Relaxed crystal structures

La3InO (Pm-3m), relaxed in r2SCAN+rVV10:
{"group": "Pm-3m", "cell": {"a": 5.062}, "sites": [["La", "3c", 0, 0.5, 0.5], ["In", "1a", 0, 0, 0], ["O", "1b", 0.5, 0.5, 0.5]]}

La3YO (Pm-3m), relaxed in r2SCAN+rVV10:
{"group": "Pm-3m", "cell": {"a": 5.165}, "sites": [["La", "3c", 0, 0.5, 0.5], ["Y", "1a", 0, 0, 0], ["O", "1b", 0.5, 0.5, 0.5]]}

La3PbC (Pm-3m), relaxed in r2SCAN+rVV10:
{"group": "Pm-3m", "cell": {"a": 5.215}, "sites": [["La", "3c", 0, 0.5, 0.5], ["Pb", "1a", 0, 0, 0], ["C", "1b", 0.5, 0.5, 0.5]]}

La3SnC (Pm-3m), relaxed in r2SCAN+rVV10:
{"group": "Pm-3m", "cell": {"a": 5.201}, "sites": [["La", "3c", 0, 0.5, 0.5], ["Sn", "1a", 0, 0, 0], ["C", "1b", 0.5, 0.5, 0.5]]}

La3InN (Pm-3m), relaxed in r2SCAN+rVV10:
{"group": "Pm-3m", "cell": {"a": 5.118}, "sites": [["La", "3c", 0, 0.5, 0.5], ["In", "1a", 0, 0, 0], ["N", "1b", 0.5, 0.5, 0.5]]}

La3AlO (Pm-3m), relaxed in r2SCAN+rVV10:
{"group": "Pm-3m", "cell": {"a": 5.018}, "sites": [["La", "3c", 0, 0.5, 0.5], ["Al", "1a", 0, 0, 0], ["O", "1b", 0.5, 0.5, 0.5]]}
